Relaxed structures from a DFT study of an N vacancy near the interface of Si3N4 on the polar faces of Al0.25Ga0.75N

They can include metastable forms and reference structures, such as a clean host or a free molecule. Learned potentials proposed many of the starting structures, and made any amorphous part.

A periodic cell (Al20Ga55H21N145Si50, net moment 1 μB), relaxed in r2SCAN:
291
Lattice="11.4786 0 0 -0.4415 11.4701 0 -0.3003 -0.2072 23.7841" pbc="T T T"
H 7.265 10.3 0.014
N 10.192 1.18 0.488
N 0.051 6.612 0.546
N 9.161 4.399 0.67
N 6.987 1.973 0.775
N 3.823 2.708 0.823
N 6.087 5.022 0.765
N 2.124 8.887 0.837
N 10.562 9.666 0.817
N 4.303 11.073 0.761
N 1.632 0.402 0.948
N 0.738 3.493 0.855
N 3.095 5.793 0.933
N 8.301 7.362 0.916
N 5.239 8.035 0.905
N 7.463 10.41 0.999
Ga 8.738 2.487 1.239
Ga 10.14 7.843 1.325
Al 9.245 10.951 1.313
Ga 6.533 0.269 1.414
Ga 3.358 0.887 1.425
Al 0.397 1.654 1.37
Ga 5.681 3.181 1.385
Ga 10.942 4.856 1.395
Ga 7.83 5.563 1.442
Al 4.757 6.26 1.444
Ga 1.793 7.039 1.377
Al 0.838 10.174 1.411
Ga 2.573 4.085 1.453
Ga 6.983 8.622 1.538
Ga 3.9 9.328 1.485
N 8.788 2.507 3.249
N 9.225 10.926 3.23
N 0.355 1.741 3.28
N 5.659 3.314 3.347
N 10.961 4.836 3.308
N 10.102 7.832 3.286
N 0.86 10.065 3.322
N 6.526 0.199 3.363
N 3.49 0.947 3.375
N 2.573 4.049 3.401
N 7.823 5.539 3.365
N 4.82 6.321 3.366
N 1.736 7.103 3.371
N 6.946 8.604 3.446
N 3.896 9.314 3.412
Ga 1.686 0.434 3.917
Ga 10.092 1.231 3.941
Ga 6.994 2.007 3.924
Ga 9.199 4.278 3.949
Al 3.04 5.819 3.925
Ga 10.546 9.639 3.926
Ga 3.901 2.746 3.981
Ga 0.802 3.509 3.963
Al 6.084 5.049 3.968
Ga -0.034 6.599 3.987
Ga 8.331 7.334 3.972
Al 5.213 8.071 4.008
Al 2.138 8.848 3.993
Ga 7.452 10.426 3.964
Ga 4.343 11.137 4.027
N 2.999 5.838 5.849
N 1.695 0.454 5.89
N 10.096 1.222 5.893
N 6.987 1.953 5.897
N 3.896 2.745 5.925
N 0.775 3.539 5.918
N 9.253 4.295 5.899
N 6.106 5.038 5.854
N -0.029 6.552 5.939
N 8.337 7.355 5.909
N 5.192 8.124 5.888
N 2.166 8.846 5.895
N 10.537 9.646 5.878
N 7.422 10.45 5.917
N 4.37 11.124 5.98
Al 6.548 0.209 6.527
Ga 8.761 2.494 6.51
Ga 5.67 3.255 6.531
Ga 2.57 4.045 6.522
Al 10.984 4.797 6.52
Ga 7.873 5.553 6.495
Ga 4.775 6.315 6.516
Al 1.723 7.09 6.49
Ga 10.115 7.868 6.529
Ga 6.977 8.638 6.501
Al 3.895 9.361 6.521
Ga 0.833 10.139 6.547
Ga 9.211 10.91 6.539
Ga 3.455 0.959 6.56
Ga 0.386 1.732 6.554
N 6.539 0.215 8.431
N 10.995 4.789 8.416
N 7.829 5.553 8.431
N 1.73 7.093 8.38
N 6.949 8.623 8.445
N 3.926 9.326 8.412
N 3.426 1 8.523
N 0.421 1.698 8.525
N 8.76 2.501 8.453
N 5.634 3.284 8.49
N 2.614 4.004 8.483
N 4.831 6.314 8.475
N 10.111 7.908 8.47
N 0.85 10.189 8.52
N 9.215 10.911 8.491
Ga 9.203 4.312 9.027
Ga -0.034 6.601 9.025
Ga 8.32 7.359 9.013
Al 5.227 8.088 9.029
Ga 10.091 1.233 9.105
Ga 6.982 1.998 9.09
Al 3.902 2.755 9.103
Ga 0.845 3.514 9.131
Al 6.11 5.032 9.051
Ga 3.025 5.813 9.09
Ga 2.158 8.855 9.111
Ga 7.43 10.407 9.08
Ga 4.312 11.133 9.062
Al 1.721 0.452 9.166
Ga 10.563 9.69 9.188
N 9.2 4.318 10.95
N 6.133 5.005 10.947
N -0.009 6.644 10.948
N 8.354 7.385 10.922
N 5.219 8.087 10.917
N 10.073 1.297 11.048
N 3.908 2.766 11.003
N 2.972 5.843 11.039
N 7.433 10.415 11.042
N 4.267 11.051 11.002
N 1.691 0.455 11.09
N 7.042 1.986 11.063
N 0.823 3.495 11.132
N 2.186 8.808 11.079
N 10.563 9.755 11.208
Ga 10.974 4.87 11.526
Ga 6.467 0.172 11.585
Al 8.792 2.582 11.571
Ga 5.673 3.235 11.635
Ga 7.866 5.627 11.58
Ga 4.788 6.274 11.564
Ga 10.11 7.901 11.608
Ga 6.993 8.6 11.561
Al 3.936 9.27 11.602
Ga 3.479 0.97 11.71
Al 0.355 1.706 11.651
Al 1.677 7.073 11.676
Ga 2.609 4.058 11.782
Ga 9.135 11.027 11.75
Ga 0.949 10.12 11.868
H 0.229 1.5 13.227
H 3.714 1.13 13.288
N 6.092 0.024 13.417
N 8.954 2.949 13.375
N 10.802 5.208 13.454
N 8.083 5.783 13.496
N 5.012 6.119 13.467
N 1.406 7.158 13.548
N 10.012 7.82 13.504
N 6.998 8.293 13.45
N 4.072 8.706 13.549
N 5.572 3.157 13.739
N 2.953 4.28 13.657
N 9.025 0.001 13.794
N 1.579 9.843 13.811
H -0.014 4.532 13.869
Si 9.153 4.572 13.922
H 4.273 9.643 13.939
H 6.544 3.41 13.957
Si 8.413 7.425 14.011
Si 5.505 7.632 14.041
Si -0.195 6.842 14.129
Si 4.548 4.668 14.228
H 0.443 2.638 14.287
Si 2.393 8.358 14.307
H 9.319 10.974 14.349
Si 5.608 1.36 14.448
Si 6.958 11.199 14.473
Si 8.842 1.726 14.554
N 0.543 3.385 14.99
N 7.264 1.401 15.135
Si 2.161 3.903 15.112
Si 0.906 10.61 15.114
N 1.523 0.815 15.375
N 9.193 4.315 15.588
N 10.681 10.637 15.553
N 3.344 2.756 15.729
N 8.492 7.876 15.722
N 4.662 0.489 15.768
N 10.092 1.824 15.761
N 5.715 7.681 15.751
N 6.6 10.205 15.785
N -0.363 6.787 15.892
Si 10.606 3.445 16.006
N 4.679 4.854 15.969
N 2.816 8.063 15.989
Si -0.101 0.804 16.142
Si 3.018 1.187 16.151
H 9.045 5.113 16.19
N 1.929 5.253 16.228
Si 7.063 8.622 16.29
Si 4.38 7.97 16.713
Si 9.835 7.596 16.762
N 1.319 10.048 16.753
Si 5.28 10.894 16.774
H 6.373 2.124 16.91
Si 4.477 3.374 16.878
Si 0.489 5.701 17.021
Si 3.411 5.433 17.055
Si -0.33 10.205 17.174
N 4.262 9.601 17.371
N 11.024 4.177 17.465
Si 2.52 9.167 17.473
N 5.651 2.396 17.583
H 6.823 6.204 17.643
N 2.603 1.364 17.803
N 10.391 8.888 17.828
N -0.134 0.327 17.869
N 4.05 6.752 17.919
N 6.885 0.177 18.024
N 9.434 6.445 17.955
N 7.147 8.832 17.996
N 3.399 4.049 18.09
H 2.082 0.606 18.22
H 8.666 2.001 18.467
N 0.707 6.555 18.542
Si 7.921 6.041 18.608
Si 7.426 10.421 18.72
Si 2.555 2.752 18.806
Si 9.873 3.849 18.822
Si 5.927 1.323 18.995
N 9.541 2.159 18.963
N 8.181 4.413 19.051
N 2.1 8.812 19.169
Si 10.368 0.688 19.288
Si 10.593 6.468 19.259
N 9.034 10.655 19.357
Si 10.171 9.272 19.528
Si 6.586 8.213 19.554
Si 4.27 6.524 19.663
N 4.977 0.021 19.79
N 1.079 2.879 19.76
Si 1.843 7.09 19.84
N 10.635 4.887 19.946
N 5.324 5.017 20.025
N 3.634 2.396 20.072
N 7.526 6.9 20.081
N 4.973 8.074 20.062
N 6.272 2.564 20.208
N 9.965 7.742 20.208
N 6.686 9.847 20.158
Si 7.009 4.116 20.254
N 2.143 0.28 20.359
Si 0.752 4.46 20.433
Si 1.752 10.021 20.418
N 0.014 9.832 20.521
Si 3.75 0.795 20.642
Si 4.774 3.473 20.592
Si 4.824 9.819 20.628
Si 1.094 1.519 20.919
N 10.957 0.885 21.025
H -0.352 10.633 21.048
Si 8.72 7.381 21.33
H 0.376 8.142 21.33
N 0.834 7.228 21.419
N 3.177 9.87 21.507
Si 7.278 10.124 21.77
N 8.349 0.304 22.026
N 7.325 4.361 21.998
N 0.663 4.745 22.165
N 9.54 6.04 22.244
N 8.218 8.766 22.156
N 5.552 10.187 22.246
N 4.067 0.952 22.323
N 4.463 3.695 22.276
H 7.547 0.833 22.388
Si 9.788 1.236 22.387
N 1.637 2.26 22.39
N 10.067 2.999 22.391
H 5.462 6.171 22.419
Si -0.155 6.209 22.516
Si 8.936 4.402 22.674
Si 5.745 4.77 22.794
Si 4.055 10.835 22.791
Si 3.402 2.42 22.882
Si 0.328 3.283 22.921
H 1.897 8.657 23.6
H 10.214 9.439 23.576
H 7.944 7.302 23.688
H 4.97 7.883 23.668

A periodic cell (Al20Ga55H21N145Si50, net moment 1 μB), relaxed in r2SCAN:
291
Lattice="11.4786 0 0 -0.4415 11.4701 0 -0.3003 -0.2072 23.7841" pbc="T T T"
H 7.328 10.246 0.018
N 10.195 1.151 0.501
N 0.045 6.578 0.633
N 9.158 4.37 0.694
N 6.991 1.949 0.772
N 3.827 2.681 0.833
N 6.098 5.001 0.752
N 10.564 9.638 0.844
N 4.305 11.043 0.751
N 0.735 3.462 0.885
N 3.095 5.766 0.936
N 5.241 8.01 0.905
N 2.121 8.857 0.851
N 1.633 0.373 0.961
N 8.295 7.333 0.969
N 7.469 10.384 1.007
Ga 8.741 2.453 1.256
Al 9.247 10.931 1.335
Ga 6.532 0.242 1.402
Ga 3.362 0.858 1.429
Al 0.4 1.624 1.388
Ga 5.684 3.158 1.384
Ga 10.94 4.817 1.438
Al 4.759 6.234 1.442
Ga 1.805 7.014 1.415
Ga 10.137 7.819 1.379
Al 0.845 10.149 1.435
Ga 2.576 4.058 1.464
Ga 7.825 5.529 1.473
Ga 3.901 9.305 1.488
Ga 6.973 8.605 1.563
N 9.226 10.907 3.245
N 0.357 1.719 3.294
N 8.788 2.486 3.259
N 5.661 3.297 3.345
N 10.959 4.812 3.34
N 10.1 7.816 3.32
N 0.862 10.044 3.338
N 6.527 0.18 3.356
N 3.493 0.927 3.378
N 2.574 4.03 3.409
N 7.822 5.517 3.388
N 4.822 6.301 3.366
N 1.741 7.083 3.394
N 3.897 9.296 3.415
N 6.942 8.588 3.464
Ga 1.691 0.416 3.929
Ga 6.992 1.987 3.928
Al 3.045 5.798 3.939
Ga 10.548 9.626 3.948
Ga 10.094 1.214 3.955
Ga 3.904 2.727 3.985
Ga 0.806 3.486 3.979
Ga 9.196 4.255 3.971
Al 6.081 5.029 3.979
Ga -0.032 6.579 4.008
Ga 8.325 7.317 3.993
Al 5.21 8.052 4.017
Al 2.142 8.831 4.007
Ga 7.45 10.413 3.974
Ga 4.346 11.12 4.03
N 1.697 0.442 5.896
N 10.096 1.211 5.901
N 6.985 1.943 5.898
N 3.896 2.734 5.926
N 0.778 3.527 5.928
N 9.251 4.284 5.913
N 6.103 5.027 5.861
N 3.002 5.824 5.856
N 8.334 7.344 5.922
N 5.189 8.111 5.893
N 2.168 8.835 5.903
N 10.537 9.637 5.891
N 7.42 10.442 5.922
N -0.028 6.542 5.952
N 4.371 11.113 5.981
Al 6.546 0.201 6.533
Ga 8.758 2.483 6.517
Ga 5.667 3.244 6.537
Ga 2.573 4.033 6.531
Al 10.985 4.785 6.529
Ga 7.869 5.542 6.504
Ga 4.774 6.304 6.527
Al 1.726 7.079 6.498
Ga 10.115 7.858 6.538
Ga 6.973 8.63 6.507
Al 3.895 9.352 6.526
Ga 9.21 10.901 6.547
Ga 3.456 0.95 6.565
Ga 0.387 1.721 6.562
Ga 0.835 10.129 6.556
N 6.536 0.216 8.433
N 10.998 4.784 8.42
N 7.826 5.549 8.435
N 1.734 7.088 8.382
N 6.946 8.623 8.448
N 3.926 9.325 8.411
N 3.424 1 8.524
N 0.42 1.694 8.525
N 8.758 2.499 8.453
N 5.63 3.284 8.492
N 2.615 4.001 8.488
N 4.83 6.311 8.48
N 10.111 7.904 8.473
N 0.851 10.184 8.521
N 9.213 10.909 8.492
Ga 9.204 4.31 9.025
Ga -0.031 6.598 9.025
Ga 8.319 7.357 9.012
Al 5.223 8.087 9.032
Ga 10.091 1.231 9.104
Ga 6.98 2.002 9.089
Al 3.9 2.754 9.112
Ga 0.847 3.51 9.136
Al 6.107 5.031 9.057
Ga 3.026 5.808 9.1
Ga 2.159 8.85 9.113
Ga 7.427 10.408 9.082
Ga 4.307 11.131 9.063
Al 1.72 0.449 9.168
Ga 10.563 9.69 9.189
N 9.202 4.326 10.943
N 6.13 5.013 10.95
N -0.002 6.647 10.942
N 8.351 7.392 10.916
N 5.214 8.092 10.915
N 10.072 1.302 11.04
N 3.904 2.773 11.011
N 2.973 5.843 11.045
N 7.426 10.427 11.04
N 4.257 11.056 10.998
N 1.684 0.457 11.082
N 7.041 2.004 11.054
N 0.824 3.497 11.131
N 2.188 8.807 11.072
N 10.561 9.762 11.198
Ga 10.979 4.874 11.517
Ga 6.988 8.608 11.549
Ga 6.456 0.194 11.562
Al 8.794 2.589 11.561
Ga 5.668 3.246 11.64
Ga 7.867 5.632 11.574
Ga 4.788 6.283 11.572
Ga 10.113 7.905 11.589
Al 3.933 9.277 11.605
Ga 3.466 0.973 11.717
Al 0.354 1.708 11.65
Al 1.68 7.077 11.68
Ga 9.134 11.036 11.745
Ga 2.604 4.063 11.8
Ga 0.951 10.12 11.859
H 0.228 1.509 13.226
H 3.649 1.142 13.287
N 6.072 0.107 13.387
N 8.977 2.961 13.357
N 10.817 5.217 13.439
N 6.997 8.295 13.43
N 8.093 5.786 13.485
N 5.01 6.135 13.474
N 10.019 7.825 13.477
N 4.079 8.723 13.549
N 1.412 7.168 13.551
N 5.552 3.195 13.743
N 2.927 4.32 13.676
N 9.024 0.033 13.769
N 1.584 9.85 13.777
H -0.005 4.541 13.865
Si 9.174 4.58 13.899
H 4.274 9.658 13.945
H 6.521 3.461 13.963
Si 8.419 7.435 13.979
Si 5.51 7.646 14.043
Si -0.193 6.851 14.116
Si 4.522 4.698 14.241
H 0.47 2.656 14.303
Si 2.401 8.365 14.315
H 9.296 10.991 14.339
Si 5.608 1.42 14.45
Si 6.946 11.272 14.418
Si 8.855 1.755 14.547
N 0.545 3.409 14.999
N 7.27 1.454 15.114
Si 2.149 3.95 15.146
Si 0.89 10.624 15.065
N 1.508 0.829 15.353
N 10.665 10.64 15.533
N 9.223 4.321 15.562
N 3.312 2.78 15.739
N 8.498 7.93 15.665
N 6.571 10.263 15.692
N 4.658 0.541 15.754
N 10.094 1.829 15.766
N 5.747 7.708 15.751
N -0.391 6.793 15.871
Si 10.616 3.446 16.01
N 4.634 4.868 15.978
N 2.838 8.045 15.994
Si -0.104 0.794 16.139
Si 2.992 1.207 16.144
H 9.123 5.151 16.126
Si 7.084 8.714 16.199
N 1.897 5.285 16.296
Si 9.805 7.609 16.727
Si 4.397 7.97 16.711
N 1.319 10.028 16.652
Si 5.288 10.929 16.723
H 7.085 5.494 16.804
Si 4.442 3.387 16.889
H 6.365 2.182 16.957
Si 3.392 5.453 17.108
Si 0.429 5.739 17.051
Si -0.305 10.178 17.145
N 4.301 9.625 17.305
N 11.006 4.173 17.48
Si 2.542 9.235 17.451
N 5.621 2.428 17.614
N 2.578 1.378 17.801
N 10.354 8.889 17.806
N -0.105 0.302 17.86
N 9.308 6.43 17.864
N 7.24 9.032 17.872
N 6.885 0.238 17.991
N 4.129 6.729 17.951
N 3.39 4.055 18.118
Si 7.764 5.749 18.076
H 2.097 0.603 18.236
H 8.719 1.942 18.446
N 0.479 6.635 18.55
Si 7.471 10.538 18.686
Si 2.556 2.758 18.83
Si 9.874 3.802 18.823
Si 5.897 1.295 18.991
N 9.572 2.119 18.975
N 8.165 4.324 18.954
N 6.803 6.704 19.098
N 2.122 8.99 19.06
Si 10.373 6.413 19.224
Si 10.43 0.676 19.295
Si 6.573 8.347 19.296
Si 5.09 6.452 19.409
N 9.06 10.691 19.366
Si 10.103 9.263 19.484
N 4.952 -0.033 19.764
N 1.104 2.932 19.817
N 5.42 4.833 20.021
N 10.537 4.863 19.987
Si 1.607 6.691 19.973
N 5.034 8.107 20.046
N 3.661 2.331 20.059
N 9.633 7.717 20.134
N 6.759 9.87 20.104
Si 7.058 4.009 20.212
N 6.327 2.444 20.251
Si 1.716 9.989 20.339
N 2.091 0.266 20.369
Si 0.725 4.529 20.462
N -0.046 9.733 20.518
Si 3.718 0.72 20.634
Si 4.827 3.344 20.628
Si 4.753 9.767 20.605
Si 1.097 1.53 20.942
N 10.969 0.874 21.049
H -0.401 10.523 21.071
H 0.305 8.17 21.398
N 0.647 7.209 21.499
N 3.139 9.865 21.496
Si 8.932 7.489 21.634
Si 7.215 10.151 21.736
N 8.344 0.284 22.047
N 7.364 4.337 21.965
N 0.613 4.727 22.22
N 8.127 8.765 22.246
N 5.526 10.165 22.205
N 4.051 0.92 22.316
N 4.499 3.637 22.29
H 7.554 0.823 22.425
Si 9.793 1.209 22.393
N 1.643 2.252 22.421
N 10.062 2.971 22.419
N 9.536 6.05 22.365
H 5.478 6.126 22.379
Si -0.159 6.178 22.632
Si 8.935 4.35 22.707
Si 5.768 4.732 22.779
Si 4.026 10.801 22.775
Si 3.403 2.386 22.892
Si 0.325 3.257 22.954
H 1.89 8.627 23.613
H 10.261 9.436 23.605
H 7.896 7.241 23.747
H 4.975 7.866 23.669

A periodic cell (Al20Ga55H21N145Si50, charge +1), relaxed in r2SCAN:
291
Lattice="11.4786 0 0 -0.4415 11.4701 0 -0.3003 -0.2072 23.7841" pbc="T T T"
H 7.301 10.291 -0.001
N 10.236 1.233 0.431
N 0.092 6.624 0.54
N 9.223 4.38 0.597
N 6.135 5.019 0.749
N 7.018 1.971 0.752
N 3.87 2.705 0.839
N 2.157 8.89 0.835
N 10.594 9.684 0.801
N 4.329 11.075 0.759
N 1.665 0.409 0.94
N 0.796 3.518 0.918
N 3.134 5.795 0.907
N 8.343 7.364 0.903
N 5.276 8.04 0.895
N 7.498 10.416 0.982
Ga 8.757 2.492 1.23
Ga 10.175 7.863 1.327
Al 9.275 10.966 1.294
Ga 6.561 0.268 1.407
Ga 3.39 0.884 1.44
Al 0.439 1.657 1.382
Ga 5.727 3.182 1.392
Ga 10.974 4.888 1.399
Ga 7.877 5.561 1.42
Al 4.797 6.267 1.435
Ga 1.838 7.045 1.385
Al 0.873 10.18 1.411
Ga 2.66 4.099 1.501
Ga 7.019 8.625 1.534
Ga 3.934 9.329 1.488
N 8.818 2.515 3.229
N 9.255 10.941 3.209
N 0.384 1.747 3.279
N 5.692 3.317 3.345
N 10.985 4.846 3.303
N 7.859 5.54 3.34
N 10.133 7.842 3.28
N 0.889 10.072 3.318
N 6.554 0.204 3.353
N 3.517 0.951 3.382
N 2.611 4.057 3.424
N 4.85 6.324 3.357
N 1.769 7.105 3.369
N 6.977 8.609 3.438
N 3.925 9.318 3.411
Ga 1.714 0.437 3.93
Ga 10.119 1.239 3.942
Ga 7.024 2.009 3.927
Al 3.074 5.831 3.947
Ga 10.573 9.651 3.925
Ga 3.938 2.745 3.998
Ga 0.83 3.516 3.968
Ga 9.226 4.283 3.951
Al 6.117 5.054 3.963
Ga -0.005 6.61 3.991
Ga 8.361 7.338 3.967
Al 5.244 8.076 4.007
Al 2.166 8.854 3.996
Ga 7.481 10.432 3.96
Ga 4.372 11.14 4.032
N 6.131 5.044 5.848
N 1.716 0.46 5.894
N 10.116 1.228 5.889
N 7.01 1.958 5.893
N 3.92 2.75 5.932
N 0.796 3.546 5.917
N 9.273 4.299 5.895
N 3.023 5.846 5.859
N -0.007 6.559 5.937
N 8.358 7.358 5.901
N 5.214 8.128 5.885
N 2.186 8.852 5.895
N 10.557 9.653 5.873
N 7.444 10.456 5.91
N 4.392 11.128 5.98
Al 6.569 0.213 6.529
Ga 8.781 2.499 6.515
Ga 5.694 3.262 6.535
Ga 2.592 4.051 6.529
Al 11.004 4.803 6.523
Ga 7.894 5.559 6.498
Ga 4.801 6.321 6.522
Al 1.743 7.097 6.498
Ga 10.134 7.875 6.529
Ga 6.999 8.643 6.5
Al 3.916 9.364 6.524
Ga 9.231 10.915 6.541
Ga 3.477 0.963 6.567
Ga 0.405 1.738 6.559
Ga 0.852 10.144 6.553
N 6.552 0.22 8.431
N 11.008 4.794 8.417
N 7.842 5.559 8.432
N 1.743 7.099 8.385
N 6.962 8.628 8.444
N 3.94 9.33 8.413
N 3.439 1.006 8.527
N 0.433 1.703 8.527
N 8.771 2.506 8.454
N 5.648 3.289 8.492
N 2.627 4.009 8.488
N 4.845 6.318 8.478
N 10.123 7.914 8.469
N 0.862 10.194 8.524
N 9.227 10.916 8.491
Ga 9.215 4.317 9.028
Ga -0.023 6.607 9.03
Ga 8.333 7.366 9.016
Al 5.239 8.092 9.034
Ga 10.102 1.237 9.107
Ga 6.992 2.001 9.095
Al 3.915 2.761 9.107
Ga 0.856 3.52 9.135
Al 6.122 5.037 9.056
Ga 3.038 5.818 9.096
Ga 2.17 8.86 9.116
Ga 7.441 10.411 9.082
Ga 4.324 11.137 9.063
Al 1.734 0.457 9.17
Ga 10.574 9.694 9.191
N 8.36 7.394 10.926
N 5.224 8.088 10.922
N 10.077 1.3 11.049
N 3.914 2.773 11.009
N 9.204 4.322 10.951
N 6.137 5.009 10.951
N 2.976 5.846 11.045
N -0.006 6.649 10.952
N 7.434 10.419 11.043
N 4.268 11.055 11.003
N 1.7 0.463 11.098
N 7.042 1.987 11.069
N 0.825 3.499 11.135
N 2.189 8.811 11.084
N 10.567 9.76 11.212
Ga 10.977 4.875 11.525
Ga 6.467 0.173 11.59
Al 8.793 2.584 11.568
Ga 5.678 3.242 11.646
Ga 7.87 5.634 11.575
Ga 4.792 6.275 11.572
Ga 10.115 7.906 11.616
Ga 6.995 8.604 11.565
Al 3.939 9.273 11.605
Ga 3.489 0.977 11.709
Al 0.358 1.71 11.653
Al 1.679 7.076 11.68
Ga 9.135 11.031 11.748
Ga 2.61 4.062 11.786
Ga 0.952 10.126 11.867
H 0.227 1.498 13.229
H 3.761 1.155 13.301
N 6.059 0.006 13.419
N 8.939 2.949 13.373
N 10.794 5.21 13.456
N 8.076 5.789 13.49
N 5.003 6.114 13.48
N 10.012 7.822 13.516
N 6.991 8.296 13.457
N 1.402 7.16 13.555
N 4.066 8.704 13.554
N 2.936 4.28 13.667
N 8.996 0.002 13.791
N 5.549 3.162 13.752
N 1.577 9.85 13.814
H -0.025 4.529 13.864
Si 9.14 4.573 13.908
H 4.272 9.643 13.937
H 6.519 3.404 13.987
Si 8.409 7.427 14.011
Si 5.498 7.629 14.043
Si -0.197 6.838 14.138
Si 4.529 4.667 14.243
H 0.43 2.629 14.273
Si 2.388 8.363 14.304
H 9.288 10.973 14.343
Si 5.554 1.35 14.435
Si 8.804 1.723 14.546
Si 6.929 11.2 14.471
N 0.522 3.375 14.979
N 7.224 1.4 15.125
Si 2.136 3.901 15.113
Si 0.897 10.615 15.112
N 1.495 0.82 15.384
N 9.172 4.316 15.575
N 10.668 10.625 15.552
N 8.483 7.875 15.725
N 4.619 0.484 15.787
N 10.059 1.815 15.751
N 3.303 2.758 15.752
N 5.705 7.677 15.757
N 6.578 10.206 15.787
N -0.369 6.776 15.913
Si 10.581 3.432 15.974
N 4.635 4.852 15.995
N 2.803 8.066 15.992
Si -0.132 0.797 16.128
Si 2.972 1.195 16.187
H 9.048 5.132 16.159
N 1.89 5.244 16.235
Si 7.051 8.623 16.284
Si 4.37 7.964 16.714
Si 9.825 7.59 16.762
N 1.315 10.067 16.761
Si 5.257 10.894 16.769
H 6.306 2.132 16.893
Si 4.414 3.376 16.909
Si 0.459 5.672 17.044
Si 3.365 5.441 17.067
Si -0.338 10.202 17.169
N 4.254 9.595 17.382
N 10.973 4.146 17.454
Si 2.516 9.171 17.457
N 5.594 2.387 17.586
H 6.783 6.297 17.614
N 2.512 1.412 17.838
N 10.402 8.874 17.829
N -0.161 0.326 17.861
N 4.015 6.758 17.925
N 6.874 0.183 18.023
N 9.419 6.43 17.953
N 7.142 8.834 17.992
N 3.327 4.065 18.127
H 2.004 0.64 18.245
Si 7.875 6.06 18.564
N 0.696 6.428 18.633
H 8.529 1.927 18.689
Si 9.699 3.834 18.674
Si 7.416 10.421 18.708
Si 2.434 2.797 18.854
N 8.023 4.384 18.895
Si 5.9 1.319 18.977
N 9.48 2.144 18.98
N 2.081 8.806 19.159
Si 10.359 0.676 19.276
Si 10.56 6.43 19.273
N 9.026 10.644 19.359
Si 6.572 8.211 19.545
Si 10.173 9.26 19.52
Si 4.235 6.531 19.663
N 4.948 0.035 19.774
N 0.914 2.818 19.842
Si 1.823 7.136 19.835
N 10.367 4.839 19.915
N 5.281 5.026 20.025
N 3.511 2.435 20.132
N 7.518 6.891 20.069
N 4.96 8.073 20.06
N 6.67 9.851 20.145
N 6.198 2.572 20.189
Si 6.936 4.129 20.191
N 9.964 7.729 20.199
N 2.149 0.254 20.385
Si 1.756 10.002 20.43
N 0.017 9.809 20.517
Si 3.741 0.817 20.641
Si 4.713 3.486 20.588
Si 4.816 9.819 20.623
Si -0.035 3.926 20.755
N 10.969 0.813 21.046
Si 1.108 1.45 20.983
H -0.361 10.59 21.063
Si 8.714 7.401 21.312
H 0.383 8.159 21.338
N 0.846 7.245 21.419
N 3.181 9.853 21.513
Si 7.274 10.137 21.749
N 7.358 4.363 21.935
N 8.359 0.321 22.015
N 0.649 4.748 22.12
N 8.219 8.783 22.137
N 10.264 3.054 22.19
N 9.566 6.086 22.245
N 5.559 10.193 22.235
N 4.098 0.948 22.317
N 4.486 3.7 22.286
H 7.574 0.84 22.43
Si 9.832 1.199 22.357
N 1.69 2.242 22.435
H 5.507 6.169 22.405
Si -0.119 6.242 22.515
Si 8.95 4.477 22.629
Si 5.777 4.766 22.78
Si 4.068 10.829 22.791
Si 3.464 2.412 22.902
Si 0.499 3.315 23.027
H 1.935 8.658 23.598
H 10.255 9.451 23.56
H 7.985 7.316 23.677
H 5.002 7.894 23.659
